Relaxed structures from a DFT study of these cases:
- dichlorobis(cyclopentadienyl)hafnium adsorbed on AlN(0001), with NH2 on three in four of the top Al atoms and NH3 on the rest
- the reaction N-H* + HfCp2Cl2 → N-Hf(C5H5)2Cl* + HCl (HfCp2Cl2 = dichlorobis(cyclopentadienyl)hafnium) on AlN(0001), with NH2 on three in four of the top Al atoms and NH3 on the rest
- the reaction N-H* + HfCp2Cl2 → N-Hf(C5H5)Cl2* + CpH (with that N pulled off the surface, so that the unit has no bond to the surface; HfCp2Cl2 = dichlorobis(cyclopentadienyl)hafnium) on AlN(0001), with NH2 on three in four of the top Al atoms and NH3 on the rest

They can include metastable forms and reference structures, such as a clean host or a free molecule. Learned potentials proposed many of the starting structures, and made any amorphous part.

A slab (Al48C10Cl2H46HfN60), relaxed in r2SCAN+rVV10 with the first 57 atoms held:
167
Lattice="10.7517 0 0 -5.3759 9.3113 0 0 0 32.5" pbc="T T F"
H 1.787 0.009 6
H -0.886 1.552 6
H 1.786 3.095 6
H 7.163 3.113 6
H 4.49 4.656 6
H 1.787 6.216 6
H 7.163 6.199 6
H -0.885 7.759 6
H 1.787 9.303 6
N 7.169 0.002 7.022
N 4.48 1.552 7.023
N 9.854 1.552 7.022
N 1.793 3.106 7.022
N 7.169 3.103 7.022
N -0.896 4.656 7.023
N 4.478 4.656 7.022
N -3.583 6.209 7.023
N 1.793 6.206 7.022
N -0.897 7.76 7.023
N 4.48 7.759 7.023
N -3.583 9.31 7.023
Al 3.621 0.063 7.587
Al 0.896 1.552 7.617
Al 6.199 1.552 7.587
Al 3.62 3.04 7.587
Al -1.755 3.167 7.587
Al 0.823 4.656 7.587
Al 6.272 4.656 7.617
Al -1.755 6.144 7.587
Al 3.62 6.271 7.587
Al 0.896 7.76 7.617
Al 6.199 7.759 7.587
Al 3.621 9.248 7.587
N 3.584 0 9.482
N 8.96 0 9.482
N 0.896 1.552 9.482
N 6.272 1.552 9.482
N -1.792 3.104 9.482
N 3.584 3.104 9.482
N 0.896 4.656 9.482
N 6.272 4.656 9.482
N -1.792 6.208 9.482
N 3.584 6.208 9.482
N -4.48 7.759 9.482
N 0.896 7.759 9.482
Al 1.792 0 10.07
Al 7.168 0 10.07
Al -0.896 1.552 10.07
Al 4.48 1.552 10.07
Al 1.792 3.104 10.07
Al 7.168 3.104 10.07
Al -0.896 4.656 10.07
Al 4.48 4.656 10.07
Al -3.584 6.208 10.07
Al 1.792 6.208 10.07
Al -0.896 7.759 10.07
Al 4.48 7.759 10.07
N 1.789 0.006 11.948
N 1.788 3.1 11.948
N 4.485 4.654 11.948
N 1.791 6.213 11.948
N 7.165 6.202 11.947
N -0.889 7.759 11.947
N -0.894 1.551 11.953
N 4.482 1.553 11.956
N 7.168 3.107 11.954
N -0.895 4.654 11.958
N 4.477 7.761 11.957
N 1.789 9.31 11.954
Al 8.955 0.005 12.57
Al 0.893 1.554 12.582
Al 6.277 1.555 12.572
Al 3.579 3.107 12.559
Al 8.959 3.099 12.572
Al 0.903 4.658 12.561
Al 6.272 4.654 12.582
Al -1.794 6.212 12.557
Al 3.582 6.201 12.559
Al -4.475 7.759 12.553
Al 0.898 7.76 12.584
Al -1.793 9.307 12.555
N 3.573 3.106 14.437
N 0.905 4.663 14.441
N -1.794 6.214 14.434
N 3.586 6.197 14.438
N -4.475 7.756 14.428
N -1.794 9.306 14.431
N 0.891 1.554 14.462
N 6.272 1.561 14.46
N -1.785 3.101 14.46
N 6.273 4.653 14.462
N 0.899 7.759 14.464
N 3.577 9.31 14.458
Al 4.468 1.55 14.979
Al -0.891 4.667 14.977
Al 4.486 7.754 14.97
Al 7.156 0.003 15.093
Al 9.856 1.542 15.096
Al 1.783 3.104 15.074
Al 7.176 3.113 15.094
Al 4.483 4.645 15.069
Al -3.585 6.21 15.067
Al 1.799 6.215 15.075
Al -0.897 7.76 15.074
Al -3.582 9.308 15.06
N 1.81 0.034 16.92
N 7.02 0.045 16.932
N 9.903 1.435 16.94
N 4.382 1.554 16.918
N 1.689 3.133 16.938
N 7.291 3.212 16.941
N 4.509 4.53 16.927
N -0.835 4.744 16.916
N 7.124 6.218 16.936
N 1.889 6.268 16.941
N -0.885 7.709 16.936
N 4.512 7.655 16.905
H 0.914 0.45 17.184
H 3.501 1.093 17.206
H 4.405 2.539 17.235
H 0.007 4.234 17.232
H 7.208 5.24 17.222
H -0.795 5.743 17.196
H 5.36 7.124 17.174
H 3.651 7.16 17.202
H -0.074 8.249 17.245
H 5.175 1.028 17.296
H 1.659 2.195 17.324
H -1.682 4.318 17.298
H 5.344 4.933 17.336
H -2.802 6.651 17.338
H -3.595 8.424 17.344
H 4.549 8.579 17.334
H 7.172 0.936 17.383
H 8 2.637 17.378
H 2.506 3.54 17.38
H 3.753 5.025 17.386
H 1.801 5.352 17.368
H 1.13 6.798 17.356
H -1.665 8.199 17.362
H 9.125 1.07 17.471
H -0.383 2.141 17.494
H 6.47 3.22 17.533
H 2.038 8.646 17.534
H 5.954 6.264 19.15
H 0.671 0.911 19.297
H 3.267 6.406 19.34
H -3.145 8.112 19.803
Cl 3.252 9.253 19.976
C 3.954 6.209 20.15
C 5.365 6.159 20.053
C 0.972 0.57 20.275
C -3.598 8.756 20.542
C 5.875 5.902 21.354
Hf 4.888 8.184 21.407
C 0.583 1.138 21.512
C 3.598 6.027 21.5
H -0.076 1.982 21.642
H 6.915 5.779 21.611
H 2.599 6.069 21.905
C -3.482 8.63 21.954
C 4.787 5.827 22.246
C 1.174 0.38 22.544
H -2.912 7.882 22.483
H 4.845 5.678 23.312
Cl 3.78 8.599 23.49
H 1.048 0.547 23.602

A slab (Al48C10Cl2H46HfN60), relaxed in r2SCAN+rVV10 with the first 57 atoms held:
167
Lattice="10.7517 0 0 -5.3759 9.3113 0 0 0 32.5" pbc="T T F"
H 1.787 0.009 6
H -0.886 1.552 6
H 1.786 3.095 6
H 7.163 3.113 6
H 4.49 4.656 6
H 1.787 6.216 6
H 7.163 6.199 6
H -0.885 7.759 6
H 1.787 9.303 6
N 7.169 0.002 7.022
N 4.48 1.552 7.023
N 9.854 1.552 7.022
N 1.793 3.106 7.022
N 7.169 3.103 7.022
N -0.896 4.656 7.023
N 4.478 4.656 7.022
N -3.583 6.209 7.023
N 1.793 6.206 7.022
N -0.897 7.76 7.023
N 4.48 7.759 7.023
N -3.583 9.31 7.023
Al 3.621 0.063 7.587
Al 0.896 1.552 7.617
Al 6.199 1.552 7.587
Al 3.62 3.04 7.587
Al -1.755 3.167 7.587
Al 0.823 4.656 7.587
Al 6.272 4.656 7.617
Al -1.755 6.144 7.587
Al 3.62 6.271 7.587
Al 0.896 7.76 7.617
Al 6.199 7.759 7.587
Al 3.621 9.248 7.587
N 3.584 0 9.482
N 8.96 0 9.482
N 0.896 1.552 9.482
N 6.272 1.552 9.482
N -1.792 3.104 9.482
N 3.584 3.104 9.482
N 0.896 4.656 9.482
N 6.272 4.656 9.482
N -1.792 6.208 9.482
N 3.584 6.208 9.482
N -4.48 7.759 9.482
N 0.896 7.759 9.482
Al 1.792 0 10.07
Al 7.168 0 10.07
Al -0.896 1.552 10.07
Al 4.48 1.552 10.07
Al 1.792 3.104 10.07
Al 7.168 3.104 10.07
Al -0.896 4.656 10.07
Al 4.48 4.656 10.07
Al -3.584 6.208 10.07
Al 1.792 6.208 10.07
Al -0.896 7.759 10.07
Al 4.48 7.759 10.07
N 1.79 0.007 11.946
N 7.162 6.203 11.945
N -0.889 7.757 11.946
N -0.893 1.549 11.951
N 4.48 1.555 11.957
N 1.786 3.103 11.951
N 7.169 3.109 11.951
N -0.894 4.654 11.958
N 4.483 4.652 11.951
N 1.793 6.212 11.951
N 4.477 7.759 11.958
N 1.788 9.31 11.951
Al 8.954 0.003 12.568
Al 0.895 1.554 12.582
Al 6.279 1.556 12.565
Al 3.575 3.108 12.566
Al 8.961 3.096 12.568
Al 0.902 4.661 12.568
Al 6.271 4.654 12.582
Al -1.798 6.21 12.552
Al 3.584 6.199 12.568
Al -4.474 7.762 12.553
Al 0.898 7.759 12.583
Al -1.793 9.305 12.55
N 6.275 1.564 14.448
N -1.805 6.21 14.427
N -4.471 7.767 14.428
N -1.79 9.301 14.424
N 0.896 1.554 14.461
N -1.781 3.094 14.451
N 3.564 3.1 14.451
N 0.901 4.675 14.454
N 6.269 4.655 14.46
N 3.595 6.193 14.453
N 0.898 7.76 14.462
N 3.572 9.308 14.452
Al 4.477 1.546 14.965
Al -0.901 4.663 14.974
Al 4.488 7.758 14.971
Al 1.801 0.004 15.056
Al 7.154 0.009 15.09
Al 9.859 1.538 15.093
Al 1.768 3.111 15.087
Al 7.179 3.113 15.09
Al 4.487 4.633 15.084
Al 1.807 6.224 15.088
Al 7.159 6.211 15.065
Al -0.899 7.749 15.055
N 7.011 0.032 16.935
N 1.868 0.072 16.924
N 9.89 1.37 16.936
N 4.428 1.476 16.895
N 1.585 3.155 16.928
N 7.299 3.222 16.926
N 4.518 4.439 16.926
N -0.954 4.744 16.906
N 7.048 6.239 16.929
N 1.934 6.357 16.934
N -0.87 7.651 16.917
N 4.577 7.742 16.904
H 1.011 0.539 17.226
H 5.212 0.901 17.226
H 3.527 1.035 17.166
H -1.857 4.346 17.206
H -0.89 5.743 17.189
H 5.417 7.188 17.178
H -0.034 8.161 17.205
H 4.675 8.717 17.219
H 4.521 2.428 17.263
H -0.183 4.189 17.284
H 7.047 5.273 17.252
H 3.712 7.338 17.272
H -3.577 8.462 17.345
H 9.044 1.103 17.418
H 7.94 2.624 17.424
H 1.757 4.016 17.426
H 3.643 4.186 17.363
H 2.571 5.736 17.412
H -2.889 6.641 17.38
H -1.63 8.159 17.357
H 1.999 8.532 17.42
H 7.161 0.864 17.486
H -0.365 2.069 17.473
H 1.851 2.378 17.516
H 6.451 3.313 17.47
H 5.021 5.075 17.529
H 1.106 6.475 17.503
H 2.566 0.729 19.149
H 0.69 8.415 19.212
H 3.703 3.144 19.494
H -1.811 7.719 19.851
Cl 6.321 2.03 20.02
C 2.685 1.254 20.088
C 0.321 8.227 20.208
C 3.248 2.541 20.265
C -1.003 7.887 20.547
C 2.25 0.8 21.361
Hf 4.737 0.875 21.432
C 1.067 8.348 21.407
H 2.101 8.648 21.481
C 3.199 2.862 21.635
H -3.618 9.172 21.56
C -1.081 7.801 21.965
H 3.603 3.749 22.097
C 2.575 1.785 22.314
H -1.956 7.545 22.542
C 0.206 8.06 22.486
H 2.41 1.723 23.379
Cl 5.547 1.684 23.538
H 0.468 8.094 23.53

A slab (Al48C10Cl2H46HfN60), relaxed in r2SCAN+rVV10 with the first 57 atoms held:
167
Lattice="10.7517 0 0 -5.3759 9.3113 0 0 0 32.5" pbc="T T F"
H 1.787 0.009 6
H -0.886 1.552 6
H 1.786 3.095 6
H 7.163 3.113 6
H 4.49 4.656 6
H 1.787 6.216 6
H 7.163 6.199 6
H -0.885 7.759 6
H 1.787 9.303 6
N 7.169 0.002 7.022
N 4.48 1.552 7.023
N 9.854 1.552 7.022
N 1.793 3.106 7.022
N 7.169 3.103 7.022
N -0.896 4.656 7.023
N 4.478 4.656 7.022
N -3.583 6.209 7.023
N 1.793 6.206 7.022
N -0.897 7.76 7.023
N 4.48 7.759 7.023
N -3.583 9.31 7.023
Al 3.621 0.063 7.587
Al 0.896 1.552 7.617
Al 6.199 1.552 7.587
Al 3.62 3.04 7.587
Al -1.755 3.167 7.587
Al 0.823 4.656 7.587
Al 6.272 4.656 7.617
Al -1.755 6.144 7.587
Al 3.62 6.271 7.587
Al 0.896 7.76 7.617
Al 6.199 7.759 7.587
Al 3.621 9.248 7.587
N 3.584 0 9.482
N 8.96 0 9.482
N 0.896 1.552 9.482
N 6.272 1.552 9.482
N -1.792 3.104 9.482
N 3.584 3.104 9.482
N 0.896 4.656 9.482
N 6.272 4.656 9.482
N -1.792 6.208 9.482
N 3.584 6.208 9.482
N -4.48 7.759 9.482
N 0.896 7.759 9.482
Al 1.792 0 10.07
Al 7.168 0 10.07
Al -0.896 1.552 10.07
Al 4.48 1.552 10.07
Al 1.792 3.104 10.07
Al 7.168 3.104 10.07
Al -0.896 4.656 10.07
Al 4.48 4.656 10.07
Al -3.584 6.208 10.07
Al 1.792 6.208 10.07
Al -0.896 7.759 10.07
Al 4.48 7.759 10.07
N 1.791 0.007 11.945
N 7.163 6.203 11.945
N -0.889 7.757 11.946
N -0.892 1.548 11.951
N 4.48 1.554 11.958
N 1.787 3.103 11.951
N 7.169 3.108 11.952
N -0.894 4.655 11.957
N 4.483 4.652 11.951
N 1.794 6.213 11.951
N 4.477 7.759 11.958
N 1.787 9.309 11.952
Al 8.953 0.004 12.568
Al 0.895 1.553 12.583
Al 6.277 1.555 12.567
Al 3.576 3.107 12.566
Al 8.961 3.097 12.565
Al 0.903 4.662 12.566
Al 6.27 4.655 12.581
Al -1.797 6.212 12.553
Al 3.585 6.199 12.568
Al -4.474 7.763 12.552
Al 0.898 7.759 12.583
Al -1.793 9.304 12.554
N -1.781 3.096 14.448
N 0.902 4.676 14.449
N -1.804 6.212 14.428
N -4.471 7.768 14.426
N -1.79 9.298 14.429
N 0.895 1.553 14.461
N 6.274 1.563 14.452
N 3.565 3.099 14.451
N 6.271 4.655 14.46
N 3.598 6.193 14.453
N 0.897 7.758 14.463
N 3.571 9.309 14.453
Al 4.472 1.545 14.971
Al -0.898 4.665 14.968
Al 4.488 7.758 14.969
Al 1.8 0.004 15.064
Al 7.153 0.003 15.089
Al 9.858 1.539 15.091
Al 1.767 3.111 15.083
Al 7.182 3.112 15.079
Al 4.485 4.631 15.087
Al 1.81 6.223 15.089
Al 7.158 6.216 15.059
Al -0.897 7.749 15.065
N 1.875 0.086 16.925
N 6.998 0.058 16.936
N 9.89 1.396 16.936
N 4.416 1.465 16.902
N 1.574 3.167 16.921
N 7.28 3.232 16.925
N 4.544 4.447 16.931
N -0.929 4.743 16.901
N 7.054 6.224 16.925
N 1.942 6.36 16.928
N -0.861 7.639 16.929
N 4.583 7.765 16.897
H 5.211 0.889 17.209
H 3.518 1.013 17.179
H -1.819 4.342 17.216
H 7.101 5.24 17.193
H -0.867 5.746 17.178
H 5.411 7.21 17.188
H -0.032 8.139 17.246
H 4.692 8.741 17.203
H 1.038 0.565 17.253
H 4.493 2.411 17.286
H -0.141 4.19 17.257
H 3.72 7.373 17.282
H 7.202 0.924 17.412
H 9.062 1.128 17.445
H 6.392 3.356 17.398
H 1.808 4.031 17.391
H 3.693 4.199 17.416
H 2.598 5.779 17.43
H -2.889 6.639 17.375
H -1.624 8.127 17.386
H -3.537 8.499 17.392
H -0.333 2.086 17.455
H 1.891 2.402 17.501
H 7.903 2.649 17.462
H 5.025 5.144 17.485
H 1.127 6.499 17.508
H 1.982 8.584 17.463
H 6.583 5.149 19.301
H 5.971 2.542 19.454
Cl 3.102 2.825 20.033
Cl 3.944 6.371 20.016
C 6.521 4.557 20.202
C 6.203 3.191 20.283
Hf 4.287 4.422 21.368
C 6.69 5.046 21.525
C 6.168 2.822 21.653
H 1.224 5.058 21.831
H 6.925 6.065 21.793
H 5.939 1.839 22.037
C 6.504 3.965 22.416
C 2.07 4.905 22.483
H 2.916 6.949 22.689
H 2.053 2.705 22.797
C 2.964 5.9 22.933
C 2.512 3.661 22.99
H 6.581 4.009 23.491
C 3.696 3.88 23.722
C 3.981 5.274 23.683
H 4.277 3.125 24.23
H 4.818 5.768 24.152

A slab (Al48C10Cl2H46HfN60), relaxed in r2SCAN+rVV10 with the first 57 atoms held:
167
Lattice="10.7517 0 0 -5.3759 9.3113 0 0 0 32.5" pbc="T T F"
H 1.787 0.009 6
H -0.886 1.552 6
H 1.786 3.095 6
H 7.163 3.113 6
H 4.49 4.656 6
H 1.787 6.216 6
H 7.163 6.199 6
H -0.885 7.759 6
H 1.787 9.303 6
N 7.169 0.002 7.022
N 4.48 1.552 7.023
N 9.854 1.552 7.022
N 1.793 3.106 7.022
N 7.169 3.103 7.022
N -0.896 4.656 7.023
N 4.478 4.656 7.022
N -3.583 6.209 7.023
N 1.793 6.206 7.022
N -0.897 7.76 7.023
N 4.48 7.759 7.023
N -3.583 9.31 7.023
Al 3.621 0.063 7.587
Al 0.896 1.552 7.617
Al 6.199 1.552 7.587
Al 3.62 3.04 7.587
Al -1.755 3.167 7.587
Al 0.823 4.656 7.587
Al 6.272 4.656 7.617
Al -1.755 6.144 7.587
Al 3.62 6.271 7.587
Al 0.896 7.76 7.617
Al 6.199 7.759 7.587
Al 3.621 9.248 7.587
N 3.584 0 9.482
N 8.96 0 9.482
N 0.896 1.552 9.482
N 6.272 1.552 9.482
N -1.792 3.104 9.482
N 3.584 3.104 9.482
N 0.896 4.656 9.482
N 6.272 4.656 9.482
N -1.792 6.208 9.482
N 3.584 6.208 9.482
N -4.48 7.759 9.482
N 0.896 7.759 9.482
Al 1.792 0 10.07
Al 7.168 0 10.07
Al -0.896 1.552 10.07
Al 4.48 1.552 10.07
Al 1.792 3.104 10.07
Al 7.168 3.104 10.07
Al -0.896 4.656 10.07
Al 4.48 4.656 10.07
Al -3.584 6.208 10.07
Al 1.792 6.208 10.07
Al -0.896 7.759 10.07
Al 4.48 7.759 10.07
N 1.79 0.006 11.946
N 1.786 3.103 11.95
N 7.163 6.203 11.946
N -0.889 7.757 11.945
N -0.893 1.548 11.952
N 4.481 1.554 11.958
N 7.17 3.109 11.952
N -0.895 4.655 11.957
N 4.484 4.652 11.95
N 1.794 6.213 11.951
N 4.477 7.759 11.958
N 1.788 9.31 11.952
Al -1.793 9.304 12.549
Al 8.953 0.002 12.569
Al 0.895 1.554 12.582
Al 6.279 1.556 12.566
Al 3.575 3.108 12.563
Al 8.962 3.097 12.567
Al 0.903 4.662 12.566
Al 6.271 4.654 12.582
Al -1.797 6.212 12.554
Al 3.585 6.199 12.568
Al -4.475 7.761 12.554
Al 0.898 7.76 12.584
N 3.564 3.101 14.446
N 0.902 4.675 14.449
N -1.803 6.213 14.429
N -4.472 7.766 14.43
N -1.791 9.299 14.423
N 0.896 1.554 14.461
N 6.276 1.564 14.45
N -1.78 3.096 14.452
N 6.271 4.654 14.461
N 3.597 6.191 14.452
N 0.897 7.76 14.463
N 3.571 9.306 14.455
Al 4.473 1.545 14.956
Al -0.897 4.666 14.973
Al 4.487 7.755 14.976
Al 1.801 0.004 15.056
Al 7.153 0.005 15.095
Al 9.858 1.537 15.089
Al 1.768 3.114 15.083
Al 7.182 3.113 15.086
Al 4.486 4.63 15.082
Al 1.81 6.224 15.089
Al 7.161 6.212 15.066
Al -0.897 7.752 15.063
N 1.864 0.079 16.924
N 6.995 0.067 16.94
N 9.897 1.382 16.933
N 4.416 1.486 16.888
N 1.583 3.145 16.926
N 7.31 3.219 16.928
N 4.552 4.441 16.928
N -0.922 4.755 16.906
N 7.054 6.229 16.929
N 1.926 6.373 16.924
N -0.868 7.659 16.927
N 4.568 7.737 16.909
H 0.995 0.532 17.213
H 5.221 0.927 17.203
H 3.524 1.03 17.164
H 4.485 2.453 17.226
H -1.811 4.352 17.226
H 7.083 5.259 17.241
H -0.864 5.758 17.182
H 5.402 7.182 17.191
H -0.048 8.173 17.246
H 4.668 8.706 17.233
H -0.131 4.212 17.265
H 3.697 7.333 17.27
H 7.187 0.929 17.428
H 9.073 1.101 17.443
H 7.972 2.636 17.418
H 1.833 3.972 17.449
H 3.684 4.298 17.425
H -2.903 6.652 17.393
H -1.643 8.13 17.378
H -3.565 8.475 17.36
H -0.337 2.079 17.453
H 1.882 2.34 17.46
H 6.455 3.303 17.462
H 5.094 5.114 17.456
H 2.52 5.76 17.463
H 1.095 6.544 17.475
H 1.962 8.589 17.474
H 5.074 3.342 19.133
H 2.073 0.813 19.252
H 0.461 2.927 19.549
H 4.596 0.768 19.753
Cl 2.602 4.829 20.024
C 5.122 2.899 20.117
C 1.692 1.194 20.191
C 0.809 2.288 20.345
C 4.845 1.557 20.447
C 5.402 3.6 21.317
Hf 2.995 2.902 21.436
H 5.602 4.657 21.398
C 1.935 0.653 21.482
C 0.538 2.45 21.718
H -2.826 9.106 21.701
C 4.954 1.425 21.859
H -0.056 3.232 22.163
H 4.82 0.517 22.426
C 1.228 1.431 22.422
C 5.321 2.683 22.385
H 5.455 2.915 23.429
H 1.235 1.299 23.492
Cl 2.742 4.017 23.541

A slab (Al48C10Cl2H46HfN60), relaxed in r2SCAN+rVV10 with the first 57 atoms held:
167
Lattice="10.7517 0 0 -5.3759 9.3113 0 0 0 32.5" pbc="T T F"
H 1.787 0.009 6
H -0.886 1.552 6
H 1.786 3.095 6
H 7.163 3.113 6
H 4.49 4.656 6
H 1.787 6.216 6
H 7.163 6.199 6
H -0.885 7.759 6
H 1.787 9.303 6
N 7.169 0.002 7.022
N 4.48 1.552 7.023
N 9.854 1.552 7.022
N 1.793 3.106 7.022
N 7.169 3.103 7.022
N -0.896 4.656 7.023
N 4.478 4.656 7.022
N -3.583 6.209 7.023
N 1.793 6.206 7.022
N -0.897 7.76 7.023
N 4.48 7.759 7.023
N -3.583 9.31 7.023
Al 3.621 0.063 7.587
Al 0.896 1.552 7.617
Al 6.199 1.552 7.587
Al 3.62 3.04 7.587
Al -1.755 3.167 7.587
Al 0.823 4.656 7.587
Al 6.272 4.656 7.617
Al -1.755 6.144 7.587
Al 3.62 6.271 7.587
Al 0.896 7.76 7.617
Al 6.199 7.759 7.587
Al 3.621 9.248 7.587
N 3.584 0 9.482
N 8.96 0 9.482
N 0.896 1.552 9.482
N 6.272 1.552 9.482
N -1.792 3.104 9.482
N 3.584 3.104 9.482
N 0.896 4.656 9.482
N 6.272 4.656 9.482
N -1.792 6.208 9.482
N 3.584 6.208 9.482
N -4.48 7.759 9.482
N 0.896 7.759 9.482
Al 1.792 0 10.07
Al 7.168 0 10.07
Al -0.896 1.552 10.07
Al 4.48 1.552 10.07
Al 1.792 3.104 10.07
Al 7.168 3.104 10.07
Al -0.896 4.656 10.07
Al 4.48 4.656 10.07
Al -3.584 6.208 10.07
Al 1.792 6.208 10.07
Al -0.896 7.759 10.07
Al 4.48 7.759 10.07
N 1.791 0.008 11.945
N 7.163 6.202 11.946
N -0.89 7.757 11.945
N 7.164 0 11.951
N -0.892 1.55 11.952
N 4.48 1.554 11.957
N 1.787 3.103 11.951
N 7.169 3.109 11.952
N -0.894 4.654 11.958
N 4.484 4.651 11.951
N 1.794 6.212 11.951
N 4.478 7.759 11.958
Al 8.955 0.004 12.566
Al 0.896 1.554 12.585
Al 6.277 1.557 12.566
Al 3.576 3.107 12.567
Al 8.96 3.097 12.569
Al 0.903 4.66 12.568
Al 6.271 4.654 12.583
Al -1.798 6.21 12.553
Al 3.586 6.199 12.565
Al -4.472 7.762 12.552
Al 0.897 7.76 12.577
Al -1.793 9.305 12.552
N -1.804 6.209 14.428
N 3.598 6.193 14.449
N -4.468 7.767 14.426
N -1.79 9.299 14.426
N 0.898 1.554 14.464
N 6.273 1.565 14.45
N -1.783 3.095 14.455
N 3.566 3.099 14.451
N 0.903 4.675 14.454
N 6.27 4.654 14.463
N 0.896 7.762 14.454
N 3.573 9.309 14.451
Al 4.472 1.545 14.97
Al -0.897 4.663 14.975
Al 4.492 7.758 14.965
Al 1.801 0.003 15.065
Al 7.154 0.007 15.078
Al 9.861 1.539 15.093
Al 1.772 3.113 15.093
Al 7.178 3.112 15.091
Al 4.485 4.631 15.087
Al 1.808 6.23 15.077
Al 7.159 6.212 15.063
Al -0.899 7.749 15.056
N 7.009 0.043 16.929
N 1.878 0.084 16.926
N 9.898 1.386 16.938
N 4.424 1.463 16.903
N 1.608 3.142 16.928
N 7.292 3.207 16.936
N 4.525 4.441 16.929
N -0.946 4.759 16.905
N 7.035 6.227 16.925
N 1.957 6.378 16.92
N -0.86 7.643 16.918
N 4.576 7.745 16.895
H 1.032 0.551 17.249
H 5.215 0.887 17.214
H 3.523 1.019 17.18
H -1.845 4.372 17.217
H 7.059 5.259 17.242
H -0.885 5.766 17.17
H 5.409 7.183 17.174
H 3.698 7.342 17.242
H -0.02 8.132 17.225
H 4.682 8.716 17.213
H 4.512 2.414 17.273
H -0.18 4.221 17.313
H 2.553 5.677 17.339
H 7.226 0.906 17.407
H 9.065 1.126 17.443
H 7.97 2.653 17.436
H 3.675 4.165 17.402
H -2.937 6.662 17.404
H -1.614 8.142 17.376
H -3.526 8.499 17.398
H 2.031 8.558 17.413
H -0.33 2.079 17.459
H 1.864 2.347 17.497
H 6.441 3.303 17.474
H 1.73 3.976 17.483
H 5.05 5.078 17.513
H 1.127 6.449 17.495
H 3.623 6.067 19.157
H 0.771 8.802 19.234
H -1.029 6.86 19.559
H 3.32 8.658 19.766
Cl 0.995 4.783 20.008
C 3.676 6.495 20.145
C 0.362 8.472 20.178
C -0.612 7.462 20.351
C 3.495 7.855 20.467
C 3.879 5.777 21.348
H 3.998 4.708 21.434
Hf 1.527 6.664 21.429
C 0.668 9.001 21.46
H 6.736 0.492 21.663
C -0.878 7.337 21.729
C 3.592 7.982 21.881
H -1.537 6.617 22.188
C 3.85 6.7 22.414
C -0.09 8.296 22.416
H 3.519 8.897 22.446
Cl 1.167 5.565 23.528
H 3.949 6.461 23.46
H -0.058 8.436 23.486
